Relaxed structures from a DFT study of gaseous CuCp(OH2); name: aqua(cyclopentadienyl)copper

They can include metastable forms and fragments. An ion may have rearranged or come apart. Learned potentials proposed many of the starting structures.

The neutral form of CuCp(OH2) (5 C, 1 Cu, 7 H and 1 O atoms, singlet), relaxed in ωB97X-D3(BJ):
14
pbc="F F F"
Cu -0.757 0.287 -0.293
C 1.458 0.139 -0.42
C 0.916 -1.177 -0.332
C 0.225 -1.287 0.913
C 0.344 -0.039 1.594
C 1.104 0.844 0.77
H 2.073 0.526 -1.235
H 1.043 -1.973 -1.067
H -0.268 -2.181 1.295
H -0.048 0.189 2.587
H 1.399 1.862 1.024
O -2.44 0.922 -1.227
H -2.246 1.663 -1.816
H -2.801 0.226 -1.792

The cation of CuCp(OH2) (5 C, 1 Cu, 7 H and 1 O atoms, charge +1, doublet), relaxed in ωB97X-D3(BJ):
14
pbc="F F F"
Cu -0.664 0.828 -0.516
C 1.157 -1.128 -0.461
C 0.559 -1.584 0.721
C 0.372 -0.484 1.568
C 0.869 0.729 0.889
C 1.353 0.332 -0.362
H 1.444 -1.737 -1.321
H 0.284 -2.615 0.941
H -0.06 -0.502 2.571
H 1.019 1.7 1.367
H 1.952 0.934 -1.05
O -2.424 1.119 -1.288
H -2.727 1.94 -1.699
H -3.135 0.467 -1.36

The anion of CuCp(OH2) (5 C, 1 Cu, 7 H and 1 O atoms, charge -1, doublet), relaxed in ωB97X-D3(BJ):
14
pbc="F F F"
Cu 1.329 -0.43 2.201
C 0.45 -1.21 -0.054
C 1.261 -0.055 -0.256
C 0.628 1.045 0.39
C -0.577 0.57 0.987
C -0.682 -0.824 0.714
H 0.667 -2.218 -0.414
H 2.205 -0.019 -0.805
H 0.991 2.075 0.406
H -1.286 1.168 1.565
H -1.491 -1.482 1.039
O -1.375 0.547 -2.276
H -0.576 0.015 -2.137
H -1.545 0.818 -1.36
